Relaxed surfaces of MgSn5Pt3 (Imm2)

Miller indices refer to the conventional cell with roughly a = 4.5 Å, b = 13.5 Å, c = 6.4 Å. A slab's termination, or an adsorbate's site, needn't be the most stable one. Unless it was free, the lattice is the bulk crystal's, which may come from another functional.

A (031) slab (3 Mg, 9 Pt and 15 Sn atoms), relaxed in RPBE with the first 15 atoms held:
27
Lattice="4.6124 0 0 2.3062 12.0026 0 0 0 23.8616" pbc="T T F"
Sn 4.612 5.366 5.936
Sn 2.306 9.364 6.031
Sn 2.306 1.273 6.129
Pt 4.612 2.661 6.966
Pt 2.306 6.679 7.045
Pt 4.612 10.639 6.964
Sn 2.306 3.995 7.828
Mg 0 0.002 7.872
Sn 4.612 7.981 7.884
Sn 4.612 2.64 9.744
Sn 4.612 10.764 9.681
Sn 2.306 6.623 9.88
Pt 4.612 0.003 10.731
Pt 2.306 3.972 10.685
Pt 4.612 8.027 10.699
Mg 4.612 5.3 11.643
Sn 2.305 9.375 11.576
Sn 2.307 1.328 11.659
Sn 2.309 4.111 13.491
Sn 4.617 7.917 13.521
Sn 4.615 0.026 13.714
Pt 2.31 9.295 14.315
Pt 2.307 1.43 14.398
Pt 4.615 5.325 14.42
Mg 4.614 10.613 15.032
Sn 4.61 2.725 15.466
Sn 2.307 6.714 15.48

A (031) slab (3 Mg, 9 Pt and 15 Sn atoms), relaxed in RPBE with the first 15 atoms held:
27
Lattice="4.6124 0 0 2.3062 12.0026 0 0 0 23.8616" pbc="T T F"
Sn 4.612 2.727 5.889
Sn 2.306 6.707 5.87
Mg 4.612 10.614 6.291
Pt 2.306 1.429 6.946
Pt 4.612 5.324 6.941
Pt 2.306 9.295 7.005
Sn 4.612 0.021 7.631
Sn 4.612 7.92 7.824
Sn 2.306 4.11 7.872
Sn 2.306 1.322 9.681
Mg 4.612 5.32 9.724
Sn 2.306 9.363 9.737
Pt 4.612 0.003 10.63
Pt 2.306 3.972 10.677
Pt 4.612 8.027 10.663
Sn 2.307 6.61 11.474
Sn 4.614 2.646 11.62
Sn 4.613 10.762 11.693
Mg 4.611 0.003 13.494
Sn 2.305 3.992 13.537
Sn 4.61 7.978 13.475
Pt 2.305 6.677 14.313
Pt 4.612 2.659 14.398
Pt 4.61 10.637 14.407
Sn 2.309 1.272 15.24
Sn 2.307 9.36 15.331
Sn 4.615 5.366 15.426

A (031) slab with O added as an adsorbate (6 Mg, 1 O, 18 Pt and 30 Sn atoms), relaxed in RPBE with the first 30 atoms held:
55
Lattice="9.2247 0 0 2.3062 12.0026 0 0 0 23.8616" pbc="T T F"
Sn 4.612 5.366 5.936
Sn 9.225 5.366 5.936
Sn 2.306 9.364 6.031
Sn 6.919 9.364 6.031
Sn 2.306 1.273 6.129
Sn 6.919 1.273 6.129
Pt 4.612 2.661 6.966
Pt 9.225 2.661 6.966
Pt 2.306 6.679 7.045
Pt 6.919 6.679 7.045
Pt 4.612 10.639 6.964
Pt 9.225 10.639 6.964
Sn 2.306 3.995 7.828
Sn 6.919 3.995 7.828
Mg 0 0.002 7.872
Mg 4.612 0.002 7.872
Sn 4.612 7.981 7.884
Sn 9.225 7.981 7.884
Sn 4.612 2.64 9.744
Sn 9.225 2.64 9.744
Sn 4.612 10.764 9.681
Sn 9.225 10.764 9.681
Sn 2.306 6.623 9.88
Sn 6.919 6.623 9.88
Pt 0 0.003 10.731
Pt 4.612 0.003 10.731
Pt 2.306 3.972 10.685
Pt 6.919 3.972 10.685
Pt 4.612 8.027 10.699
Pt 9.225 8.027 10.699
Mg 9.229 5.308 11.646
Sn 2.328 9.342 11.6
Sn 6.924 9.399 11.639
Sn 2.347 1.314 11.737
Sn 6.849 1.325 11.687
Mg 4.604 5.346 11.664
Sn 9.14 0.074 13.514
Sn 2.307 4.088 13.489
Sn 6.907 4.126 13.484
Sn 9.272 7.938 13.518
Sn 4.661 8.034 13.576
Sn 6.809 11.904 14.085
Pt 2.33 9.328 14.26
Pt 6.825 1.463 14.414
Pt 9.236 5.317 14.42
Pt 4.616 5.365 14.42
Pt 7.069 9.241 14.386
Pt 2.228 1.432 14.52
Sn 2.328 6.681 15.436
Sn 9.15 2.709 15.457
Sn 4.565 2.764 15.486
Sn 6.956 6.684 15.494
Mg 9.455 10.715 15.493
Mg 3.683 11.177 15.88
O 11.183 10.473 16.346

A (031) slab with O added as an adsorbate (6 Mg, 1 O, 18 Pt and 30 Sn atoms), relaxed in RPBE with the first 30 atoms held:
55
Lattice="9.2247 0 0 2.3062 12.0026 0 0 0 23.8616" pbc="T T F"
Sn 4.612 5.366 5.936
Sn 9.225 5.366 5.936
Sn 2.306 9.364 6.031
Sn 6.919 9.364 6.031
Sn 2.306 1.273 6.129
Sn 6.919 1.273 6.129
Pt 4.612 2.661 6.966
Pt 9.225 2.661 6.966
Pt 2.306 6.679 7.045
Pt 6.919 6.679 7.045
Pt 4.612 10.639 6.964
Pt 9.225 10.639 6.964
Sn 2.306 3.995 7.828
Sn 6.919 3.995 7.828
Mg 0 0.002 7.872
Mg 4.612 0.002 7.872
Sn 4.612 7.981 7.884
Sn 9.225 7.981 7.884
Sn 4.612 2.64 9.744
Sn 9.225 2.64 9.744
Sn 4.612 10.764 9.681
Sn 9.225 10.764 9.681
Sn 2.306 6.623 9.88
Sn 6.919 6.623 9.88
Pt 0 0.003 10.731
Pt 4.612 0.003 10.731
Pt 2.306 3.972 10.685
Pt 6.919 3.972 10.685
Pt 4.612 8.027 10.699
Pt 9.225 8.027 10.699
Mg 4.616 5.303 11.643
Mg 9.223 5.291 11.598
Sn 2.263 9.372 11.578
Sn 6.962 9.371 11.573
Sn 6.922 1.324 11.721
Sn 2.308 1.355 11.69
Sn 4.623 7.936 13.391
Sn 2.375 4.207 13.534
Sn 6.848 4.155 13.517
Sn 9.246 7.796 13.663
Sn 0.116 0.008 13.803
Sn 4.508 0.011 13.796
Pt 9.213 5.164 14.248
Pt 2.283 9.325 14.292
Pt 6.971 9.326 14.286
Pt 6.9 1.41 14.429
Pt 2.324 1.56 14.424
Pt 4.627 5.432 14.549
Mg 9.235 10.645 14.98
Sn 9.18 2.695 15.469
Sn 4.645 2.779 15.491
Mg 4.623 10.062 15.566
Sn 2.949 7.27 16.032
Sn 6.307 7.272 16.027
O 4.633 8.468 16.751

A (031) slab with O added as an adsorbate (6 Mg, 1 O, 18 Pt and 30 Sn atoms), relaxed in RPBE with the first 30 atoms held:
55
Lattice="9.2247 0 0 2.3062 12.0026 0 0 0 23.8616" pbc="T T F"
Sn 4.612 5.366 5.936
Sn 9.225 5.366 5.936
Sn 2.306 9.364 6.031
Sn 6.919 9.364 6.031
Sn 2.306 1.273 6.129
Sn 6.919 1.273 6.129
Pt 4.612 2.661 6.966
Pt 9.225 2.661 6.966
Pt 2.306 6.679 7.045
Pt 6.919 6.679 7.045
Pt 4.612 10.639 6.964
Pt 9.225 10.639 6.964
Sn 2.306 3.995 7.828
Sn 6.919 3.995 7.828
Mg 0 0.002 7.872
Mg 4.612 0.002 7.872
Sn 4.612 7.981 7.884
Sn 9.225 7.981 7.884
Sn 4.612 2.64 9.744
Sn 9.225 2.64 9.744
Sn 4.612 10.764 9.681
Sn 9.225 10.764 9.681
Sn 2.306 6.623 9.88
Sn 6.919 6.623 9.88
Pt 0 0.003 10.731
Pt 4.612 0.003 10.731
Pt 2.306 3.972 10.685
Pt 6.919 3.972 10.685
Pt 4.612 8.027 10.699
Pt 9.225 8.027 10.699
Mg 4.616 5.279 11.636
Mg 9.229 5.289 11.637
Sn 2.305 9.417 11.603
Sn 6.919 9.385 11.569
Sn 2.272 1.327 11.744
Sn 6.953 1.285 11.743
Sn 2.32 4.088 13.476
Sn 6.928 4.07 13.469
Sn 4.603 7.885 13.493
Sn 9.19 7.906 13.498
Sn 4.572 0.011 13.717
Pt 2.282 9.167 14.309
Pt 6.889 9.269 14.313
Sn 2.391 11.909 14.252
Pt 4.629 5.303 14.412
Pt 9.212 5.341 14.415
Pt 6.96 1.373 14.497
Pt 2.311 1.582 14.488
Mg 9.138 10.536 15.072
Sn 4.698 2.737 15.467
Sn 9.162 2.832 15.527
Sn 2.305 6.651 15.485
Sn 6.902 6.703 15.461
Mg 4.684 10.249 15.457
O 3.827 11.923 15.855

A (031) slab with CO added as an adsorbate (1 C, 6 Mg, 1 O, 18 Pt and 30 Sn atoms), relaxed in RPBE with the first 30 atoms held:
56
Lattice="9.2247 0 0 2.3062 12.0026 0 0 0 23.8616" pbc="T T F"
Sn 4.612 5.366 5.936
Sn 9.225 5.366 5.936
Sn 2.306 9.364 6.031
Sn 6.919 9.364 6.031
Sn 2.306 1.273 6.129
Sn 6.919 1.273 6.129
Pt 4.612 2.661 6.966
Pt 9.225 2.661 6.966
Pt 2.306 6.679 7.045
Pt 6.919 6.679 7.045
Pt 4.612 10.639 6.964
Pt 9.225 10.639 6.964
Sn 2.306 3.995 7.828
Sn 6.919 3.995 7.828
Mg 0 0.002 7.872
Mg 4.612 0.002 7.872
Sn 4.612 7.981 7.884
Sn 9.225 7.981 7.884
Sn 4.612 2.64 9.744
Sn 9.225 2.64 9.744
Sn 4.612 10.764 9.681
Sn 9.225 10.764 9.681
Sn 2.306 6.623 9.88
Sn 6.919 6.623 9.88
Pt 0 0.003 10.731
Pt 4.612 0.003 10.731
Pt 2.306 3.972 10.685
Pt 6.919 3.972 10.685
Pt 4.612 8.027 10.699
Pt 9.225 8.027 10.699
Sn 2.305 1.332 11.635
Sn 6.921 1.339 11.641
Mg 4.613 5.315 11.637
Mg 9.225 5.314 11.639
Sn 6.918 9.367 11.551
Sn 2.304 9.371 11.748
Sn 2.303 4.075 13.454
Sn 6.915 4.101 13.49
Sn 4.565 7.918 13.54
Sn 9.265 7.917 13.538
Sn 4.61 0.038 13.644
Sn 9.22 0.068 13.645
Pt 6.914 9.283 14.273
Pt 2.307 1.427 14.381
Pt 6.913 1.427 14.381
Pt 4.608 5.308 14.407
Pt 9.225 5.308 14.412
Pt 2.305 9.354 14.713
Mg 4.681 10.679 15.001
Mg 9.152 10.68 15.004
Sn 4.62 2.7 15.454
Sn 9.218 2.703 15.464
Sn 2.31 6.464 15.54
Sn 6.919 6.713 15.456
C 2.291 9.615 16.595
O 2.286 9.754 17.756

A (031) slab with CO added as an adsorbate (1 C, 6 Mg, 1 O, 18 Pt and 30 Sn atoms), relaxed in RPBE with the first 30 atoms held:
56
Lattice="9.2247 0 0 2.3062 12.0026 0 0 0 23.8616" pbc="T T F"
Sn 4.612 2.727 5.889
Sn 9.225 2.727 5.889
Sn 2.306 6.707 5.87
Sn 6.919 6.707 5.87
Mg 4.612 10.614 6.291
Mg 9.225 10.614 6.291
Pt 2.306 1.429 6.946
Pt 6.919 1.429 6.946
Pt 4.612 5.324 6.941
Pt 9.225 5.324 6.941
Pt 2.306 9.295 7.005
Pt 6.919 9.295 7.005
Sn 4.612 0.021 7.631
Sn 9.225 0.021 7.631
Sn 4.612 7.92 7.824
Sn 9.225 7.92 7.824
Sn 2.306 4.11 7.872
Sn 6.919 4.11 7.872
Sn 2.306 1.322 9.681
Sn 6.919 1.322 9.681
Mg 4.612 5.32 9.724
Mg 9.225 5.32 9.724
Sn 2.306 9.363 9.737
Sn 6.919 9.363 9.737
Pt 0 0.003 10.63
Pt 4.612 0.003 10.63
Pt 2.306 3.972 10.677
Pt 6.919 3.972 10.677
Pt 4.612 8.027 10.663
Pt 9.225 8.027 10.663
Sn 2.311 6.602 11.47
Sn 6.916 6.605 11.468
Sn 4.61 2.652 11.606
Sn 9.226 2.638 11.74
Sn 4.596 10.753 11.672
Sn 9.243 10.769 11.667
Sn 9.234 7.996 13.427
Mg 6.918 11.943 13.389
Sn 4.616 7.948 13.467
Mg 2.309 12 13.533
Sn 2.292 3.994 13.574
Sn 6.934 3.991 13.57
Pt 2.305 6.686 14.29
Pt 6.932 6.682 14.286
Pt 4.608 2.641 14.356
Pt 4.62 10.588 14.383
Pt 9.223 10.602 14.381
Pt 9.225 2.619 14.646
Sn 2.483 1.145 15.245
Sn 6.731 1.155 15.243
Sn 6.918 9.319 15.34
Sn 2.306 9.323 15.356
Sn 4.612 5.374 15.463
Sn 9.226 5.621 15.512
C 9.223 2.618 16.562
O 9.222 2.574 17.726

A (031) slab (6 Mg, 18 Pt and 30 Sn atoms), relaxed in RPBE with the first 30 atoms held:
54
Lattice="9.2247 0 0 2.3062 12.0026 0 0 0 23.8616" pbc="T T F"
Sn 4.612 5.366 5.936
Sn 9.225 5.366 5.936
Sn 2.306 9.364 6.031
Sn 6.919 9.364 6.031
Sn 2.306 1.273 6.129
Sn 6.919 1.273 6.129
Pt 4.612 2.661 6.966
Pt 9.225 2.661 6.966
Pt 2.306 6.679 7.045
Pt 6.919 6.679 7.045
Pt 4.612 10.639 6.964
Pt 9.225 10.639 6.964
Sn 2.306 3.995 7.828
Sn 6.919 3.995 7.828
Mg 0 0.002 7.872
Mg 4.612 0.002 7.872
Sn 4.612 7.981 7.884
Sn 9.225 7.981 7.884
Sn 4.612 2.64 9.744
Sn 9.225 2.64 9.744
Sn 4.612 10.764 9.681
Sn 9.225 10.764 9.681
Sn 2.306 6.623 9.88
Sn 6.919 6.623 9.88
Pt 0 0.003 10.731
Pt 4.612 0.003 10.731
Pt 2.306 3.972 10.685
Pt 6.919 3.972 10.685
Pt 4.612 8.027 10.699
Pt 9.225 8.027 10.699
Mg 4.613 5.304 11.644
Mg 9.226 5.304 11.644
Sn 2.305 9.378 11.574
Sn 6.918 9.378 11.573
Sn 2.309 1.332 11.663
Sn 6.92 1.332 11.662
Sn 2.306 4.113 13.495
Sn 6.918 4.114 13.495
Sn 4.616 7.926 13.519
Sn 9.228 7.926 13.519
Sn 4.612 0.029 13.709
Sn 9.225 0.031 13.71
Pt 2.307 9.303 14.313
Pt 6.92 9.302 14.312
Pt 2.307 1.438 14.401
Pt 6.919 1.439 14.4
Pt 4.611 5.335 14.421
Pt 9.225 5.336 14.421
Mg 4.612 10.622 15.034
Mg 9.225 10.623 15.034
Sn 4.614 2.725 15.458
Sn 9.226 2.725 15.457
Sn 2.31 6.729 15.466
Sn 6.923 6.727 15.467
